Relaxed point defects in BaSm5Al3Si9ON20 (P1)

Each is one defect in a periodic cell, named by the atoms that it adds and removes. Nearby atoms may have rearranged, and its site needn't be the most stable one. Unless it was free, the lattice is the bulk crystal's, which may come from another functional.

One interstitial F atom (Al6Ba2FN40O2Si18Sm10, charge +1), loosely relaxed in r2SCAN:
79
Lattice="0.0232 4.7631 -8.2443 6.0986 -9.5139 -0.0011 -6.1661 -4.7451 -8.2446" pbc="T T T"
N -1.348 -6.987 -15.229
N -4.638 -2.942 -14.789
Si -0.143 -6.429 -14.19
N -0.554 -4.757 -13.802
Sm -3.135 -4.721 -13.769
N -4.865 -0.083 -13.612
Al -4.603 -1.874 -13.327
Si -1.562 -1.806 -13.245
Si 0.006 -8.995 -12.639
N -0.11 -7.209 -12.566
N -3.012 -2.332 -12.523
N -3.031 -7.05 -12.356
Si -0.1 -4.255 -12.17
N -0.094 -2.455 -12.249
N -4.664 -4.721 -11.765
N 1.478 -4.72 -11.811
Si -1.587 -6.682 -11.514
Al 1.511 -6.522 -11.536
N -1.337 -4.99 -11.223
Sm -3.064 -0.008 -11.058
N 0.449 -9.475 -11.006
Si -0.035 -11.124 -10.609
Si -0.006 -1.627 -10.648
Sm -3.057 -3.54 -10.359
N -1.55 -7.687 -10.109
N -1.502 1.795 -10.13
N -1.56 -1.713 -10.021
Si 0.018 -8.296 -9.772
N 1.219 -7.112 -9.825
Si 0.068 1.2 -9.803
N 1.26 -2.058 -9.556
N -4.871 -2.073 -9.543
Ba -5.906 -4.582 -8.439
F 2.58 -4.629 -8.354
Al -1.648 -10.547 -8.336
N 2.91 -9.602 -8.328
N -0.046 -9.304 -8.285
Sm 2.936 -7.225 -8.299
Sm -3.13 -7.105 -8.276
O -3.081 -4.731 -8.289
Al -1.603 -1.022 -8.349
N 2.963 -0.091 -8.309
N -0.004 0.218 -8.291
Si 1.456 -10.485 -8.219
Ba -0.122 -4.711 -8.184
Si 1.516 -0.988 -8.207
O 4.557 -5.973 -7.285
N -1.343 -2.172 -6.955
Si -0.091 -8.338 -6.769
Si 0.015 1.165 -6.786
N 1.401 -11.196 -6.648
N -1.326 -7.152 -6.618
N 1.456 -1.683 -6.632
N 1.473 -7.777 -6.508
N 4.784 -7.189 -6.485
Sm -3.11 -3.543 -6.215
Sm 3.132 -3.629 -6.149
Si -0.114 -1.65 -5.939
Sm 2.963 -9.514 -5.525
N -0.51 0.05 -5.546
N 1.246 -4.854 -5.431
Al 1.494 -6.65 -5.089
Si 4.547 -6.567 -4.807
N -1.539 -4.858 -4.835
N 4.603 -4.878 -4.662
Si 0.014 -4.243 -4.456
N -0.089 -2.447 -4.33
N 3.061 -7.093 -4.224
N 3.072 -11.806 -4.083
N 6.038 -7.222 -3.958
Si -0.069 0.494 -3.891
Si -1.575 -1.934 -3.263
Al 1.547 -1.79 -3.311
N 4.774 -9.749 -2.958
N 0.428 -4.742 -2.816
Sm 3.012 -4.725 -2.695
Sm 2.989 -8.262 -2.179
N 4.561 -6.485 -1.771
N 1.304 -2.445 -1.615

One interstitial F atom (Al6Ba2FN40O2Si18Sm10, charge +1), loosely relaxed in HSE06:
79
Lattice="0.0232 4.7631 -8.2443 6.0986 -9.5139 -0.0011 -6.1661 -4.7451 -8.2446" pbc="T T T"
N -1.352 -6.988 -15.228
N -4.632 -2.952 -14.784
Si -0.146 -6.425 -14.191
N -0.564 -4.756 -13.803
Sm -3.145 -4.709 -13.76
N -4.857 -0.078 -13.612
Al -4.599 -1.874 -13.324
Si -1.557 -1.809 -13.241
Si 0.007 -8.997 -12.641
N -0.115 -7.21 -12.568
N -3.008 -2.336 -12.518
N -3.029 -7.045 -12.356
Si -0.102 -4.257 -12.173
N -0.094 -2.456 -12.248
N -4.663 -4.717 -11.764
N 1.48 -4.72 -11.82
Si -1.583 -6.681 -11.516
Al 1.514 -6.524 -11.536
N -1.337 -4.988 -11.221
Sm -3.052 -0.012 -11.058
N 0.454 -9.476 -11.009
Si -0.037 -11.122 -10.61
Si -0.004 -1.624 -10.648
Sm -3.048 -3.535 -10.368
N -1.551 -7.692 -10.113
N -1.505 1.782 -10.141
N -1.563 -1.71 -10.027
Si 0.021 -8.297 -9.776
N 1.228 -7.118 -9.822
Si 0.068 1.197 -9.806
N 1.262 -2.055 -9.557
N -4.877 -2.08 -9.542
Ba -5.919 -4.582 -8.414
F 2.595 -4.59 -8.357
Al -1.653 -10.545 -8.337
N 2.907 -9.603 -8.336
N -0.043 -9.303 -8.287
Sm 2.937 -7.251 -8.295
Sm -3.135 -7.108 -8.276
O -3.105 -4.726 -8.293
Al -1.604 -1.025 -8.349
N 2.96 -0.083 -8.317
N -0.001 0.219 -8.29
Si 1.45 -10.483 -8.221
Ba -0.123 -4.713 -8.175
Si 1.511 -0.979 -8.21
O 4.565 -6.023 -7.312
N -1.344 -2.177 -6.952
Si -0.094 -8.339 -6.768
Si 0.016 1.159 -6.778
N 1.401 -11.192 -6.647
N -1.326 -7.149 -6.618
N 1.456 -1.664 -6.628
N 1.473 -7.783 -6.507
N 4.788 -7.195 -6.489
Sm -3.105 -3.539 -6.205
Sm 3.122 -3.595 -6.121
Si -0.116 -1.645 -5.937
Sm 2.952 -9.511 -5.519
N -0.519 0.048 -5.541
N 1.252 -4.849 -5.43
Al 1.497 -6.65 -5.091
Si 4.549 -6.572 -4.81
N -1.538 -4.86 -4.83
N 4.601 -4.879 -4.673
Si 0.017 -4.244 -4.452
N -0.09 -2.447 -4.33
N 3.064 -7.103 -4.227
N 3.075 -11.807 -4.091
N 6.036 -7.225 -3.956
Si -0.074 0.491 -3.89
Si -1.573 -1.937 -3.267
Al 1.548 -1.788 -3.306
N 4.77 -9.75 -2.955
N 0.439 -4.742 -2.816
Sm 3.025 -4.725 -2.688
Sm 2.986 -8.252 -2.194
N 4.555 -6.479 -1.777
N 1.307 -2.448 -1.61

One interstitial F atom (Al6Ba2FN40O2Si18Sm10, charge -1), loosely relaxed in HSE06:
79
Lattice="0.0232 4.7631 -8.2443 6.0986 -9.5139 -0.0011 -6.1661 -4.7451 -8.2446" pbc="T T T"
Ba -6.077 -0.042 -16.44
N -1.439 -6.881 -15.145
N -4.621 -3.008 -14.757
Si -0.156 -6.415 -14.172
Sm -3.107 -4.81 -13.776
N -0.523 -4.749 -13.764
N -4.841 -0.104 -13.619
Al -4.569 -1.905 -13.313
Si -1.533 -1.822 -13.219
Si -0.001 -9.021 -12.676
N -0.105 -7.227 -12.563
N -2.986 -2.318 -12.485
N -3.024 -7.079 -12.324
N -0.078 -2.47 -12.198
Si -0.081 -4.268 -12.142
N -4.643 -4.754 -11.804
N 1.489 -4.745 -11.743
Si -1.585 -6.696 -11.511
Al 1.539 -6.559 -11.543
N -1.354 -4.993 -11.227
N 0.419 -9.511 -11.036
Sm -3.064 0.051 -10.935
Si -0.06 -11.15 -10.633
Si -0.032 -1.665 -10.584
Sm -3.182 -3.536 -10.39
N -1.513 -7.68 -10.093
N -1.518 1.859 -10.055
N 1.335 -7.257 -9.871
N -1.582 -1.819 -9.946
Si 0.043 -8.329 -9.781
Si 0.035 1.21 -9.718
N -4.906 -2.084 -9.534
N 1.243 -2.137 -9.521
Ba -0.423 -4.532 -8.549
O 3.708 -4.672 -8.409
Al -1.669 -10.538 -8.348
N 2.899 -9.597 -8.337
N -0.039 -9.307 -8.272
Sm -3.139 -7.165 -8.257
O -3.097 -4.736 -8.299
Al -1.628 -1.033 -8.304
N 2.928 -0.102 -8.325
Si 1.45 -10.488 -8.204
Sm 2.937 -6.988 -8.208
Si 1.492 -1.006 -8.212
N -0.008 0.185 -8.248
F 1.573 -5.272 -7.46
N -1.346 -2.205 -6.926
Si -0.019 1.159 -6.751
Si -0.063 -8.34 -6.741
N 1.386 -11.224 -6.642
N -1.333 -7.194 -6.59
N 4.836 -7.189 -6.603
N 1.455 -1.735 -6.64
N 1.505 -7.832 -6.428
Sm 3.009 -3.688 -6.339
Sm -3.093 -3.567 -6.184
Si -0.102 -1.697 -5.915
Sm 3.005 -9.469 -5.478
N -0.481 -0.021 -5.544
Al 1.575 -6.702 -4.999
Si 4.598 -6.616 -4.981
N 1.537 -4.866 -4.913
N -1.442 -4.878 -4.846
N 4.624 -4.902 -4.829
N 3.188 -7.212 -4.26
Si 0.077 -4.284 -4.326
N -0.065 -2.489 -4.29
N -2.992 -2.333 -4.079
N 6.073 -7.245 -3.986
Si -0.052 0.469 -3.922
Al 1.559 -1.816 -3.28
Si -1.552 -1.942 -3.245
N 4.792 -9.767 -3.02
Sm 3.007 -4.75 -2.865
N 0.316 -4.76 -2.663
Sm 3.113 -8.339 -2.063
N 4.542 -6.457 -1.791
N 1.279 -2.437 -1.568

One interstitial F atom (Al6Ba2FN40O2Si18Sm10, atomic moments summing to 0.7 μB), loosely relaxed in HSE06:
79
Lattice="0.0232 4.7631 -8.2443 6.0986 -9.5139 -0.0011 -6.1661 -4.7451 -8.2446" pbc="T T T"
Ba -6.115 -0.026 -16.467
N -1.389 -6.937 -15.171
N -4.618 -3 -14.773
Si -0.137 -6.425 -14.173
Sm -3.12 -4.771 -13.773
N -0.545 -4.767 -13.773
N -4.844 -0.099 -13.63
Al -4.574 -1.898 -13.327
Si -1.55 -1.842 -13.243
Si 0.012 -9.014 -12.67
N -0.096 -7.224 -12.56
N -2.992 -2.337 -12.499
N -3.013 -7.075 -12.353
Si -0.093 -4.284 -12.151
N -0.093 -2.482 -12.214
N -4.643 -4.757 -11.805
N 1.486 -4.734 -11.758
Si -1.581 -6.698 -11.521
Al 1.533 -6.546 -11.525
N -1.351 -5 -11.217
N 0.443 -9.492 -11.027
Sm -3.068 0.042 -10.939
Si -0.035 -11.144 -10.635
Si -0.034 -1.682 -10.606
Sm -3.173 -3.547 -10.379
N -1.526 -7.698 -10.107
N -1.496 1.854 -10.065
N -1.581 -1.796 -9.969
Si 0.042 -8.316 -9.771
N 1.284 -7.18 -9.824
Si 0.056 1.211 -9.737
N 1.257 -2.107 -9.554
N -4.886 -2.081 -9.537
Ba -0.352 -4.605 -8.544
N 2.904 -9.578 -8.355
O 3.624 -4.674 -8.406
Al -1.646 -10.551 -8.34
N -0.034 -9.312 -8.274
Sm -3.14 -7.147 -8.255
O -3.06 -4.743 -8.306
Al -1.624 -1.021 -8.322
N 2.952 -0.112 -8.326
N 0.007 0.189 -8.271
Si 1.462 -10.479 -8.21
Sm 2.924 -6.982 -8.179
Si 1.504 -1.003 -8.22
F 1.575 -5.254 -7.147
N -1.358 -2.189 -6.938
Si -0.018 1.174 -6.767
Si -0.068 -8.359 -6.744
N 1.455 -1.739 -6.65
N 1.403 -11.206 -6.643
N -1.327 -7.202 -6.608
N 4.842 -7.168 -6.608
N 1.502 -7.86 -6.42
Sm 3.075 -3.626 -6.287
Sm -3.115 -3.559 -6.225
Si -0.109 -1.678 -5.939
N -0.475 -0.006 -5.556
Sm 3.016 -9.499 -5.487
Al 1.562 -6.779 -4.966
Si 4.605 -6.608 -4.98
N -1.491 -4.889 -4.903
N 1.461 -4.89 -4.824
N 4.626 -4.894 -4.797
N 3.192 -7.196 -4.257
Si -0.05 -4.237 -4.342
N -0.088 -2.472 -4.312
N -3.005 -2.341 -4.064
N 6.079 -7.237 -3.989
Si -0.047 0.476 -3.927
Al 1.571 -1.821 -3.305
Si -1.567 -1.927 -3.242
N 4.793 -9.757 -3.021
Sm 3.092 -4.75 -2.778
N 0.303 -4.768 -2.735
Sm 3.105 -8.332 -2.08
N 4.567 -6.456 -1.789
N 1.321 -2.478 -1.608

One interstitial Cl atom (Al6Ba2ClN40O2Si18Sm10, charge -1), loosely relaxed in r2SCAN:
79
Lattice="0.0232 4.7631 -8.2443 6.0986 -9.5139 -0.0011 -6.1661 -4.7451 -8.2446" pbc="T T T"
N -1.263 -7.039 -15.277
N -4.623 -3.092 -14.767
Si -0.116 -6.405 -14.226
N -0.567 -4.754 -13.822
Sm -3.139 -4.791 -13.653
N -4.864 -0.102 -13.715
Al -4.59 -1.899 -13.399
Si -1.564 -1.786 -13.206
Si 0.008 -9.013 -12.73
N -0.098 -7.218 -12.614
N -3.031 -2.304 -12.52
N -3.04 -7.037 -12.397
N -0.074 -2.48 -12.26
Si -0.099 -4.271 -12.196
N 1.478 -4.741 -11.822
N -4.648 -4.759 -11.734
Si -1.588 -6.684 -11.58
Al 1.519 -6.542 -11.545
N -1.363 -4.989 -11.277
N 0.4 -9.501 -11.082
Sm -3.067 0.036 -10.951
Si -0.092 -11.141 -10.702
Si 0.001 -1.688 -10.651
Sm -3.083 -3.426 -10.436
N -1.566 -7.727 -10.255
Sm 3.036 -3.592 -10.342
N -1.563 -1.636 -10.12
N -1.412 1.799 -10.059
N 1.234 -7.207 -9.859
Si -0.031 -8.339 -9.803
Si 0.132 1.1 -9.736
N 1.084 -11.638 -9.614
N 1.127 -2.288 -9.499
Al -1.601 -10.633 -8.408
N 2.907 -0.391 -8.438
N -0.396 -9.143 -8.313
Sm -2.955 -7.716 -8.27
Sm 2.984 -7.214 -8.295
Cl -3.077 -5.131 -8.287
O 3.037 -4.789 -8.299
O -3.07 -2.621 -8.258
Al -1.674 -1.319 -8.321
N -3.148 -0.096 -8.325
N 0.022 0.081 -8.265
Si 1.864 -10.963 -8.227
Si 1.433 -1.152 -8.207
Ba -0.037 4.583 -8.244
Ba 0.094 -4.8 -8.119
N -1.096 -2.359 -6.891
Si -0.146 -8.334 -6.817
Si -0.016 1.069 -6.773
N 1.439 -11.133 -6.565
N 1.425 -7.741 -6.58
N 4.823 -7.26 -6.635
N -1.337 -7.114 -6.557
N 1.543 -1.72 -6.575
Sm 3.099 -3.57 -6.272
Sm -3.04 -3.431 -6.08
Si -0.002 -1.715 -5.844
Sm 2.97 -9.419 -5.572
N -0.484 -0.06 -5.502
N 1.307 -4.863 -5.356
Al 1.5 -6.679 -5.115
Si 4.579 -6.628 -5.033
N 4.628 -4.913 -4.884
N -1.499 -4.854 -4.732
Si 0.063 -4.274 -4.378
N 3.108 -7.143 -4.33
N -0.017 -2.486 -4.227
N 6.044 -7.245 -4.044
N -2.965 -2.284 -4.006
Si -0.046 0.475 -3.882
Si -1.501 -1.939 -3.2
Al 1.594 -1.823 -3.212
N 4.837 -9.762 -2.897
Sm 3.056 -4.802 -2.904
N 0.524 -4.816 -2.765
N 4.508 -6.509 -1.88
N 1.375 -2.541 -1.544

One interstitial Cl atom (Al6Ba2ClN40O2Si18Sm10, charge +1), loosely relaxed in r2SCAN:
79
Lattice="0.0232 4.7631 -8.2443 6.0986 -9.5139 -0.0011 -6.1661 -4.7451 -8.2446" pbc="T T T"
N -1.3 -6.954 -15.225
N -4.636 -2.988 -14.778
Si -0.093 -6.431 -14.182
N -0.529 -4.782 -13.809
Sm -3.124 -4.702 -13.762
N -4.857 -0.096 -13.635
Al -4.609 -1.891 -13.334
Si -1.578 -1.842 -13.215
Si 0.005 -9.015 -12.668
N -0.108 -7.225 -12.568
N -3.034 -2.326 -12.494
N -3.057 -7.146 -12.329
Si -0.141 -4.301 -12.188
N -0.118 -2.502 -12.194
N -4.664 -4.777 -11.81
N 1.425 -4.72 -11.719
Si -1.617 -6.721 -11.542
Al 1.522 -6.538 -11.518
N -1.464 -5.007 -11.344
N 0.42 -9.481 -11.023
Sm -3.098 0.01 -10.974
Si -0.052 -11.138 -10.632
Si -0.019 -1.666 -10.597
Sm -3.272 -3.531 -10.397
Sm 3.116 -3.601 -10.271
N -1.527 -7.668 -10.1
N -1.493 1.808 -10.081
N -1.568 -1.81 -9.973
Si 0.035 -8.297 -9.766
N 1.264 -7.145 -9.811
Si 0.071 1.196 -9.735
N -4.898 -2.057 -9.534
N 1.261 -2.11 -9.534
Ba -0.483 -4.484 -8.921
Al -1.623 -10.532 -8.342
N 2.922 -9.592 -8.345
N -0.03 -9.296 -8.276
Sm -3.129 -7.13 -8.255
O 3.49 -4.755 -8.324
O -3.093 -4.73 -8.332
Al -1.607 -1.033 -8.327
N 2.969 -0.109 -8.327
N 0.007 0.181 -8.27
Si 1.473 -10.477 -8.204
Sm 2.975 -7.079 -8.203
Si 1.521 -1.003 -8.2
Ba 0.014 4.665 -8.204
N -1.327 -2.205 -6.951
Cl 1.101 -5.036 -6.751
Si -0.027 1.161 -6.762
Si -0.07 -8.351 -6.75
N 1.444 -11.209 -6.64
N -1.35 -7.217 -6.566
N 4.83 -7.183 -6.589
N 1.49 -1.695 -6.617
N 1.505 -7.861 -6.409
Sm -3.091 -3.581 -6.242
Sm 3.213 -3.506 -6.232
Si -0.089 -1.69 -5.94
Sm 3.045 -9.558 -5.49
N -0.485 -0.021 -5.547
Si 4.591 -6.614 -4.967
N 1.318 -5.013 -5.036
Al 1.546 -6.936 -4.861
N -1.541 -4.895 -4.807
N 4.618 -4.903 -4.784
Si -0.087 -4.247 -4.304
N -0.078 -2.496 -4.314
N 3.192 -7.197 -4.206
N -3.018 -2.311 -4.064
N 6.071 -7.24 -3.98
Si -0.063 0.47 -3.918
Al 1.548 -1.83 -3.291
Si -1.577 -1.94 -3.231
N 4.796 -9.774 -2.99
N 0.408 -4.773 -2.744
Sm 3.082 -4.772 -2.724
N 4.561 -6.473 -1.771
N 1.294 -2.446 -1.583

One interstitial Cl atom (Al6Ba2ClN40O2Si18Sm10, atomic moments summing to 0.7 μB), loosely relaxed in r2SCAN:
79
Lattice="0.0232 4.7631 -8.2443 6.0986 -9.5139 -0.0011 -6.1661 -4.7451 -8.2446" pbc="T T T"
Ba -6.12 -0.042 -16.426
N -1.365 -6.939 -15.185
N -4.624 -2.99 -14.767
Si -0.121 -6.444 -14.173
N -0.525 -4.793 -13.785
Sm -3.101 -4.736 -13.776
N -4.856 -0.096 -13.621
Al -4.598 -1.891 -13.326
Si -1.561 -1.838 -13.227
Si -0.006 -9.024 -12.664
N -0.106 -7.235 -12.559
N -3.02 -2.297 -12.487
N -3.038 -7.113 -12.327
Si -0.117 -4.29 -12.17
N -0.103 -2.486 -12.202
N -4.667 -4.775 -11.819
N 1.435 -4.749 -11.699
Si -1.602 -6.704 -11.529
Al 1.528 -6.561 -11.528
N -1.448 -4.989 -11.323
N 0.399 -9.513 -11.025
Sm -3.101 0.05 -10.959
Si -0.07 -11.157 -10.629
Si -0.041 -1.651 -10.606
Sm -3.283 -3.52 -10.418
Sm 3.103 -3.605 -10.266
N -1.505 -7.655 -10.089
N -1.507 1.859 -10.058
N -1.582 -1.813 -9.958
N 1.347 -7.27 -9.866
Si 0.044 -8.324 -9.77
Si 0.045 1.224 -9.717
N 1.255 -2.082 -9.554
N 1.176 -11.594 -9.526
Ba -0.599 -4.328 -8.85
N 2.901 -9.6 -8.352
O 3.623 -4.729 -8.357
Al -1.646 -10.548 -8.337
N -0.041 -9.314 -8.273
Sm -3.123 -7.134 -8.253
O -3.155 -4.727 -8.319
Al -1.624 -1.013 -8.32
N 2.957 -0.106 -8.32
N -0.005 0.196 -8.26
Si 1.456 -10.491 -8.2
Sm 2.979 -7.069 -8.204
Si 1.508 -0.993 -8.208
Cl 1.225 -5.26 -7.095
N -1.349 -2.186 -6.947
Si -0.018 1.169 -6.756
Si -0.068 -8.375 -6.737
N 1.413 -11.234 -6.643
N -1.37 -7.265 -6.563
N 4.849 -7.171 -6.598
N 1.466 -1.709 -6.635
N 1.507 -7.919 -6.378
Sm -3.102 -3.576 -6.223
Sm 3.119 -3.575 -6.23
Si -0.102 -1.685 -5.937
N -0.484 -0.013 -5.552
Sm 3.026 -9.534 -5.461
Si 4.59 -6.621 -4.974
Al 1.568 -6.817 -4.926
N -1.48 -4.892 -4.877
N 4.616 -4.91 -4.791
N 1.501 -4.924 -4.747
Si -0.023 -4.252 -4.327
N -0.081 -2.482 -4.311
N 3.199 -7.236 -4.239
N -3.006 -2.325 -4.074
N 6.073 -7.245 -3.981
Si -0.067 0.471 -3.926
Al 1.552 -1.829 -3.298
Si -1.57 -1.932 -3.239
N 4.784 -9.765 -3.013
Sm 3.063 -4.764 -2.754
N 0.285 -4.746 -2.7
N 4.543 -6.483 -1.77
N 1.297 -2.451 -1.591

One interstitial Cl atom (Al6Ba2ClN40O2Si18Sm10, charge +1), relaxed in HSE06:
79
Lattice="0.0232 4.7631 -8.2443 6.0986 -9.5139 -0.0011 -6.1661 -4.7451 -8.2446" pbc="T T T"
N -1.304 -6.957 -15.221
N -4.634 -2.993 -14.776
Si -0.093 -6.427 -14.183
N -0.537 -4.779 -13.808
Sm -3.136 -4.693 -13.755
N -4.853 -0.093 -13.638
Al -4.606 -1.89 -13.332
Si -1.576 -1.846 -13.209
Si 0.008 -9.017 -12.669
N -0.11 -7.226 -12.571
N -3.032 -2.34 -12.491
N -3.053 -7.144 -12.333
Si -0.139 -4.304 -12.186
N -0.119 -2.504 -12.19
N -4.662 -4.773 -11.813
N 1.433 -4.718 -11.729
Si -1.611 -6.723 -11.545
Al 1.528 -6.539 -11.521
N -1.46 -5.009 -11.336
N 0.43 -9.482 -11.025
Sm -3.087 0.007 -10.965
Si -0.051 -11.136 -10.631
Si -0.017 -1.665 -10.592
Sm -3.278 -3.523 -10.399
N -1.527 -7.676 -10.104
N -1.492 1.799 -10.091
N -1.571 -1.811 -9.975
Si 0.039 -8.299 -9.771
N 1.271 -7.15 -9.812
Si 0.074 1.19 -9.739
N -4.899 -2.058 -9.534
N 1.261 -2.116 -9.528
Ba -0.481 -4.477 -8.912
N 2.918 -9.587 -8.355
Al -1.626 -10.53 -8.34
N -0.027 -9.293 -8.276
Sm -3.138 -7.141 -8.253
O 3.478 -4.766 -8.332
O -3.081 -4.733 -8.338
Al -1.611 -1.034 -8.326
N 2.965 -0.103 -8.335
N 0.01 0.181 -8.27
Si 1.468 -10.471 -8.205
Sm 2.972 -7.095 -8.207
Si 1.517 -0.998 -8.2
Ba 0.003 4.654 -8.199
N -1.333 -2.206 -6.946
Si -0.028 1.159 -6.759
Si -0.072 -8.347 -6.747
Cl 1.108 -5.008 -6.75
N 1.447 -11.198 -6.637
N -1.354 -7.215 -6.566
N 4.828 -7.183 -6.589
N 1.492 -1.685 -6.613
N 1.506 -7.855 -6.413
Sm -3.093 -3.578 -6.242
Sm 3.218 -3.496 -6.218
Si -0.09 -1.686 -5.941
Sm 3.034 -9.552 -5.487
N -0.496 -0.02 -5.546
N 1.306 -5.014 -5.064
Si 4.592 -6.616 -4.964
Al 1.548 -6.938 -4.858
N -1.548 -4.898 -4.794
N 4.618 -4.903 -4.78
Si -0.085 -4.253 -4.299
N -0.08 -2.498 -4.316
N 3.195 -7.2 -4.2
N -3.014 -2.313 -4.074
N 6.066 -7.241 -3.978
Si -0.067 0.468 -3.919
Al 1.551 -1.83 -3.29
Si -1.573 -1.944 -3.239
N 4.793 -9.776 -2.99
N 0.424 -4.777 -2.742
Sm 3.092 -4.775 -2.72
Sm 3.096 -8.36 -2.029
N 4.557 -6.466 -1.775
N 1.297 -2.448 -1.58

One interstitial Cl atom (Al6Ba2ClN40O2Si18Sm10, atomic moments summing to 0.7 μB), relaxed in HSE06:
79
Lattice="0.0232 4.7631 -8.2443 6.0986 -9.5139 -0.0011 -6.1661 -4.7451 -8.2446" pbc="T T T"
N -1.274 -7.047 -15.264
N -4.633 -3.121 -14.752
Si -0.125 -6.407 -14.223
N -0.574 -4.753 -13.821
N -4.829 -0.09 -13.68
Sm -3.144 -4.763 -13.636
Al -4.589 -1.914 -13.392
Si -1.565 -1.792 -13.213
Si 0.011 -9.011 -12.711
N -0.102 -7.218 -12.609
N -3.023 -2.346 -12.531
N -3.045 -7.027 -12.419
N -0.082 -2.478 -12.275
Si -0.108 -4.271 -12.196
N -4.652 -4.756 -11.755
N 1.472 -4.732 -11.814
Si -1.592 -6.685 -11.59
Al 1.515 -6.539 -11.549
N -1.374 -4.987 -11.276
N 0.41 -9.508 -11.071
Sm -3.066 0.041 -10.945
Si -0.066 -11.148 -10.677
Si 0.002 -1.678 -10.68
Sm -3.063 -3.409 -10.427
N -1.572 -7.733 -10.261
N -1.569 -1.613 -10.154
N -1.425 1.794 -10.068
N 1.248 -7.22 -9.86
Si -0.031 -8.344 -9.803
Si 0.127 1.104 -9.756
N -4.949 -2.116 -9.599
N 1.134 -2.269 -9.535
Al -1.605 -10.631 -8.39
Al -1.623 -1.25 -8.373
N 2.899 -0.381 -8.405
N -0.398 -9.14 -8.31
Sm -2.965 -7.7 -8.28
Sm 2.98 -7.213 -8.289
Cl -3.167 -5.125 -8.275
Ba 6.007 -4.911 -8.255
O 3.04 -4.782 -8.303
N -3.12 -0.079 -8.291
N 0.01 0.083 -8.278
Si 1.906 -10.955 -8.196
Ba 0.119 -4.899 -8.172
O -2.969 -2.58 -8.172
Si 1.418 -1.144 -8.241
N -0.916 -2.436 -7.024
Si -0.152 -8.332 -6.816
Si -0.032 1.069 -6.774
N 1.439 -11.146 -6.553
N 1.423 -7.735 -6.581
N 4.817 -7.259 -6.625
N -1.343 -7.107 -6.572
N 1.473 -1.769 -6.623
Sm 3.097 -3.585 -6.263
Sm -3.083 -3.471 -6.038
Si -0.01 -1.697 -5.798
Sm 2.912 -9.368 -5.547
N -0.535 -0.075 -5.511
N 1.291 -4.852 -5.377
Al 1.493 -6.662 -5.119
Si 4.58 -6.628 -5.02
N 4.638 -4.914 -4.879
N -1.521 -4.854 -4.73
Si 0.051 -4.279 -4.39
N 3.101 -7.132 -4.318
N -0.043 -2.487 -4.231
N 6.045 -7.249 -4.034
N -2.962 -2.275 -4.032
Si -0.057 0.475 -3.88
Si -1.512 -1.932 -3.197
Al 1.603 -1.819 -3.206
N 4.833 -9.76 -2.892
Sm 3.071 -4.82 -2.897
N 0.528 -4.81 -2.784
Sm 3.01 -8.345 -2.096
N 4.529 -6.522 -1.859
N 1.379 -2.556 -1.55

One interstitial Cl atom (Al6Ba2ClN40O2Si18Sm10, charge -1), loosely relaxed in HSE06:
79
Lattice="0.0232 4.7631 -8.2443 6.0986 -9.5139 -0.0011 -6.1661 -4.7451 -8.2446" pbc="T T T"
N -1.272 -7.04 -15.274
N -4.616 -3.106 -14.761
Si -0.123 -6.404 -14.227
N -0.575 -4.755 -13.821
N -4.856 -0.095 -13.713
Sm -3.149 -4.791 -13.64
Al -4.585 -1.897 -13.402
Si -1.563 -1.788 -13.203
Si 0.011 -9.013 -12.729
N -0.104 -7.217 -12.614
N -3.029 -2.312 -12.515
N -3.041 -7.034 -12.404
N -0.077 -2.481 -12.26
Si -0.103 -4.274 -12.196
N 1.48 -4.737 -11.829
N -4.645 -4.756 -11.742
Si -1.589 -6.683 -11.584
Al 1.519 -6.542 -11.546
N -1.373 -4.985 -11.278
N 0.409 -9.5 -11.083
Sm -3.046 0.036 -10.946
Si -0.095 -11.138 -10.708
Si 0.003 -1.689 -10.651
Sm -3.087 -3.41 -10.433
N -1.568 -7.735 -10.261
N -1.563 -1.635 -10.122
N -1.414 1.791 -10.066
N 1.242 -7.209 -9.856
Si -0.028 -8.34 -9.806
Si 0.135 1.096 -9.739
N 1.083 -11.641 -9.622
N 1.13 -2.291 -9.5
Al -1.606 -10.629 -8.408
N 2.902 -0.376 -8.443
N -0.396 -9.139 -8.313
Sm -2.954 -7.711 -8.274
Sm 2.975 -7.229 -8.293
Cl -3.073 -5.129 -8.28
O 3.034 -4.779 -8.299
O -3.074 -2.625 -8.257
Al -1.675 -1.327 -8.318
N -3.151 -0.1 -8.331
N 0.022 0.081 -8.266
Si 1.86 -10.965 -8.233
Si 1.429 -1.145 -8.213
Ba -0.054 4.571 -8.236
Ba 0.115 -4.793 -8.103
N -1.095 -2.368 -6.885
Si -0.145 -8.335 -6.814
Si -0.014 1.065 -6.771
N 1.434 -11.13 -6.568
N 1.43 -7.746 -6.577
N 4.827 -7.262 -6.637
N -1.335 -7.112 -6.558
N 1.546 -1.713 -6.579
Sm 3.099 -3.563 -6.264
Sm -3.045 -3.414 -6.078
Si 0 -1.714 -5.845
Sm 2.958 -9.408 -5.568
N -0.493 -0.062 -5.504
N 1.31 -4.857 -5.357
Al 1.502 -6.678 -5.113
Si 4.58 -6.632 -5.032
N 4.628 -4.914 -4.879
N -1.502 -4.854 -4.726
Si 0.062 -4.275 -4.377
N 3.11 -7.149 -4.326
N -0.019 -2.485 -4.226
N 6.043 -7.248 -4.048
N -2.963 -2.284 -4.013
Si -0.048 0.472 -3.886
Si -1.499 -1.939 -3.203
Al 1.596 -1.822 -3.205
N 4.836 -9.761 -2.897
Sm 3.067 -4.808 -2.901
N 0.531 -4.821 -2.768
Sm 3.017 -8.352 -2.105
N 4.504 -6.507 -1.884
N 1.383 -2.553 -1.539
